Relaxed structures: P63/mmc GaSe(0001) on I-42d ZnCN2(110)

8 cells of GaSe(0001) on 3 of ZnCN2(110), with [1-100] along [1-1-1]; the film is strained by +3.3% and −0.6% in the plane and −0.5% along its normal. The learned potential PET-MAD placed the film on the substrate, for up to three pairs of terminations. DFT then relaxed up to 6 Å on each side of the interface, with the rest of the substrate held and the rest of the film rigid, and the same atoms of each slab alone.

The interface (36 C, 48 Ga, 72 N, 48 Se and 36 Zn atoms), relaxed in r2SCAN+rVV10:
240
Lattice="-2.7246 6.1467 0 -13.6229 -6.1467 0 0 0 53.76" pbc="T T F"
N -12.647 1.429 6.892
N -7.197 1.429 6.892
N -1.748 1.429 6.892
C -14.275 -4.321 7.12
C -11.551 1.826 7.12
C -6.102 1.826 7.12
N -13.116 -3.891 7.327
N -10.391 2.255 7.327
N -4.942 2.255 7.327
N -14.557 -0.874 7.643
N -9.108 -0.874 7.643
N -3.659 -0.874 7.643
Zn -13.021 -2.035 7.708
Zn -7.572 -2.035 7.708
Zn -4.847 4.112 7.708
Zn -11.581 -4.994 7.767
Zn -8.857 1.152 7.767
Zn -3.408 1.152 7.767
C -15.678 -1.209 7.997
C -10.229 -1.209 7.997
C -4.779 -1.209 7.997
N -11.334 -1.469 8.433
N -5.885 -1.469 8.433
N -3.16 4.678 8.433
N -11.38 -4.729 9.822
N -8.655 1.418 9.822
N -3.206 1.418 9.822
C -12.987 1.137 10.217
C -7.538 1.137 10.217
C -2.088 1.137 10.217
Zn -11.578 -1.175 10.417
Zn -6.129 -1.175 10.417
Zn -3.405 4.971 10.417
N -11.866 0.795 10.571
N -6.417 0.795 10.571
N -0.967 0.795 10.571
N -13.195 -2.3 10.666
N -7.746 -2.3 10.666
N -5.021 3.847 10.666
Zn -12.958 -4.306 10.91
Zn -10.234 1.841 10.91
Zn -4.785 1.841 10.91
C -14.302 -1.924 11.026
C -8.853 -1.924 11.026
C -6.128 4.223 11.026
N -15.405 -1.599 11.429
N -9.956 -1.599 11.429
N -4.506 -1.599 11.429
N -12.694 -4.532 12.897
N -9.97 1.614 12.897
N -4.52 1.614 12.897
C -11.579 -4.198 13.282
C -8.855 1.948 13.282
C -3.406 1.948 13.282
Zn -10.217 -1.816 13.415
Zn -4.768 -1.816 13.415
Zn -2.043 4.331 13.415
N -10.465 -3.813 13.616
N -7.74 2.333 13.616
N -2.291 2.333 13.616
N -11.827 -0.74 13.772
N -6.378 -0.74 13.772
N -3.654 5.407 13.772
Zn -11.579 1.258 13.973
Zn -6.13 1.257 13.973
Zn -0.681 1.258 13.973
C -12.942 -1.125 14.106
C -7.493 -1.125 14.106
C -4.768 5.022 14.106
N -14.056 -1.459 14.491
N -8.607 -1.459 14.491
N -5.883 4.688 14.491
N -14.056 -4.688 15.971
N -11.332 1.459 15.971
N -5.883 1.459 15.971
C -12.942 -5.022 16.356
C -10.217 1.125 16.356
C -4.768 1.125 16.356
Zn -14.304 -1.258 16.488
Zn -8.855 -1.258 16.488
Zn -3.406 -1.257 16.488
N -14.552 0.74 16.689
N -9.103 0.74 16.689
N -3.654 0.74 16.689
N -10.465 -2.333 16.845
N -7.74 3.813 16.845
N -2.291 3.813 16.845
Zn -10.217 -4.331 17.047
Zn -7.493 1.816 17.047
Zn -2.043 1.816 17.047
C -11.579 -1.948 17.179
C -6.13 -1.948 17.179
C -3.406 4.198 17.179
N -12.694 -1.615 17.564
N -7.245 -1.614 17.564
N -4.52 4.532 17.564
N -12.67 1.605 19.035
N -7.229 1.607 19.036
N -1.786 1.612 19.048
C -11.57 1.938 19.449
C -6.123 1.939 19.439
C -14.302 -4.215 19.452
Zn -12.964 -1.834 19.557
Zn -7.511 -1.818 19.56
Zn -4.796 4.328 19.561
N -13.193 -3.839 19.819
N -10.468 2.323 19.824
N -5.016 2.325 19.796
N -14.583 -0.769 19.882
N -9.134 -0.757 19.886
N -3.681 -0.744 19.903
Zn -11.566 -4.944 20.063
Zn -8.84 1.216 20.081
Zn -3.4 1.233 20.114
C -15.708 -1.113 20.227
C -10.258 -1.112 20.224
C -4.808 -1.094 20.235
N -11.375 -1.407 20.617
N -5.929 -1.382 20.625
N -3.204 4.75 20.623
N -11.292 -4.688 22.064
N -8.576 1.477 22.076
N -3.123 1.497 22.113
C -12.908 1.179 22.486
C -7.472 1.202 22.516
C -2.012 1.194 22.515
Zn -11.542 -1.2 22.658
Zn -6.076 -1.165 22.669
Zn -3.373 4.942 22.664
Zn -12.97 -4.187 22.849
N -11.791 0.822 22.842
N -6.367 0.846 22.896
N -0.896 0.821 22.858
Zn -10.249 1.974 22.88
Zn -4.772 1.918 23.043
N -13.074 -2.3 23.113
N -4.891 3.826 23.133
N -7.571 -2.286 23.169
C -14.231 -1.848 23.291
C -8.741 -1.849 23.294
C -6.014 4.364 23.26
N -4.337 -1.242 23.437
N -9.847 -1.453 23.478
N -15.321 -1.435 23.532
Se -4.666 1.328 26.138
Se -11.498 -1.745 26.204
Se -8.07 -0.214 26.18
Se -14.554 0.577 26.158
Se -11.14 2.084 26.184
Se -1.261 2.838 26.192
Se -7.748 3.591 26.201
Se -4.315 5.176 26.181
Ga -13.989 -5.315 27.327
Ga -10.601 -3.782 27.314
Ga -7.186 -2.25 27.317
Ga -13.665 -1.472 27.307
Ga -3.769 -0.725 27.283
Ga -10.241 0.052 27.315
Ga -6.842 1.582 27.318
Ga -3.433 3.137 27.3
Ga -10.583 -3.78 29.747
Ga -7.184 -2.244 29.748
Ga -13.659 -1.47 29.743
Ga -3.777 -0.703 29.732
Ga -10.244 0.063 29.746
Ga -6.83 1.594 29.749
Ga -3.435 3.132 29.74
Ga -13.986 -5.319 29.752
Se -14.886 -3.287 30.878
Se -11.481 -1.75 30.878
Se -8.075 -0.213 30.878
Se -14.546 0.555 30.878
Se -4.669 1.323 30.878
Se -11.14 2.092 30.878
Se -7.734 3.628 30.878
Se -4.329 5.165 30.878
Se -10.593 -3.77 34.136
Se -7.188 -2.234 34.136
Se -13.659 -1.466 34.136
Se -3.782 -0.697 34.136
Se -10.253 0.071 34.136
Se -0.376 0.839 34.136
Se -6.847 1.608 34.136
Se -3.441 3.144 34.136
Ga -11.488 -1.74 35.276
Ga -8.082 -0.203 35.276
Ga -14.553 0.565 35.276
Ga -4.677 1.333 35.276
Ga -11.148 2.102 35.276
Ga -1.271 2.87 35.276
Ga -7.742 3.638 35.276
Ga -4.336 5.175 35.276
Ga -14.892 -3.273 37.711
Ga -11.486 -1.737 37.711
Ga -8.08 -0.2 37.711
Ga -14.551 0.568 37.711
Ga -4.674 1.337 37.711
Ga -11.145 2.105 37.711
Ga -7.74 3.642 37.711
Ga -4.334 5.178 37.711
Se -10.591 -3.767 38.848
Se -7.186 -2.23 38.848
Se -13.656 -1.462 38.848
Se -3.78 -0.694 38.848
Se -10.251 0.075 38.848
Se -0.374 0.843 38.848
Se -6.845 1.611 38.848
Se -3.439 3.148 38.848
Se -14.886 -3.288 42.105
Se -11.481 -1.752 42.105
Se -8.075 -0.215 42.105
Se -14.546 0.553 42.105
Se -4.669 1.322 42.105
Se -11.14 2.09 42.105
Se -7.734 3.627 42.105
Se -4.329 5.163 42.105
Ga -10.586 -3.782 43.242
Ga -7.181 -2.245 43.242
Ga -13.652 -1.477 43.242
Ga -3.775 -0.709 43.242
Ga -10.246 0.06 43.242
Ga -0.369 0.828 43.242
Ga -6.84 1.596 43.242
Ga -3.434 3.133 43.242
Ga -10.585 -3.78 45.686
Ga -7.179 -2.244 45.686
Ga -13.65 -1.475 45.686
Ga -3.773 -0.707 45.686
Ga -10.244 0.061 45.686
Ga -0.367 0.83 45.686
Ga -6.838 1.598 45.686
Ga -3.433 3.135 45.686
Se -14.887 -3.287 46.827
Se -11.481 -1.75 46.827
Se -8.075 -0.213 46.827
Se -14.546 0.555 46.827
Se -4.67 1.323 46.827
Se -11.141 2.092 46.827
Se -7.735 3.628 46.827
Se -4.329 5.165 46.827

The strained slab of P63/mmc GaSe(0001) alone (48 Ga and 48 Se atoms), relaxed in r2SCAN+rVV10:
96
Lattice="-2.7246 6.1467 0 -13.6229 -6.1467 0 0 0 34.56" pbc="T T F"
Se -14.886 -3.289 6.947
Se -11.481 -1.75 6.948
Se -8.075 -0.215 6.948
Se -14.546 0.553 6.948
Se -4.671 1.321 6.947
Se -11.142 2.091 6.947
Se -7.736 3.627 6.946
Se -4.33 5.162 6.946
Ga -10.587 -3.783 8.087
Ga -7.181 -2.248 8.087
Ga -13.652 -1.478 8.086
Ga -3.775 -0.711 8.086
Ga -10.246 0.06 8.087
Ga -0.37 0.825 8.086
Ga -6.841 1.595 8.086
Ga -3.435 3.131 8.086
Ga -10.583 -3.784 10.527
Ga -7.178 -2.247 10.528
Ga -13.648 -1.478 10.527
Ga -3.771 -0.71 10.528
Ga -10.243 0.058 10.528
Ga -0.366 0.827 10.527
Ga -6.837 1.594 10.527
Ga -3.431 3.132 10.527
Se -14.884 -3.289 11.665
Se -11.478 -1.752 11.665
Se -8.072 -0.215 11.665
Se -14.543 0.553 11.665
Se -4.667 1.321 11.665
Se -11.137 2.09 11.665
Se -7.732 3.626 11.665
Se -4.326 5.163 11.665
Se -10.591 -3.772 14.923
Se -7.185 -2.236 14.923
Se -13.656 -1.467 14.923
Se -3.779 -0.699 14.923
Se -10.25 0.069 14.923
Se -0.373 0.837 14.923
Se -6.844 1.606 14.923
Se -3.439 3.142 14.923
Ga -14.891 -3.279 16.063
Ga -11.486 -1.742 16.063
Ga -8.08 -0.205 16.063
Ga -14.551 0.563 16.063
Ga -4.674 1.331 16.063
Ga -11.145 2.1 16.063
Ga -7.739 3.636 16.063
Ga -4.333 5.173 16.063
Ga -14.889 -3.275 18.498
Ga -11.483 -1.739 18.498
Ga -8.078 -0.202 18.498
Ga -14.548 0.566 18.498
Ga -4.672 1.335 18.498
Ga -11.143 2.103 18.498
Ga -7.737 3.64 18.498
Ga -4.331 5.176 18.498
Se -10.589 -3.769 19.635
Se -7.183 -2.232 19.635
Se -13.654 -1.464 19.635
Se -3.777 -0.696 19.635
Se -10.248 0.073 19.635
Se -0.371 0.841 19.635
Se -6.842 1.609 19.635
Se -3.437 3.146 19.635
Se -14.884 -3.29 22.892
Se -11.478 -1.754 22.892
Se -8.072 -0.217 22.892
Se -14.543 0.551 22.892
Se -4.667 1.32 22.892
Se -11.137 2.088 22.892
Se -7.732 3.625 22.892
Se -4.326 5.161 22.892
Ga -10.584 -3.784 24.03
Ga -7.178 -2.247 24.03
Ga -13.649 -1.479 24.03
Ga -3.772 -0.711 24.03
Ga -10.243 0.058 24.03
Ga -0.366 0.826 24.03
Ga -6.837 1.594 24.03
Ga -3.432 3.131 24.03
Ga -13.988 -5.319 26.473
Ga -10.582 -3.782 26.473
Ga -7.176 -2.246 26.473
Ga -13.647 -1.477 26.473
Ga -3.77 -0.709 26.473
Ga -10.241 0.059 26.473
Ga -6.836 1.596 26.473
Ga -3.43 3.133 26.473
Se -14.884 -3.289 27.614
Se -11.479 -1.752 27.614
Se -8.073 -0.215 27.614
Se -14.544 0.553 27.614
Se -4.667 1.321 27.614
Se -11.138 2.09 27.614
Se -7.732 3.626 27.614
Se -4.326 5.163 27.614
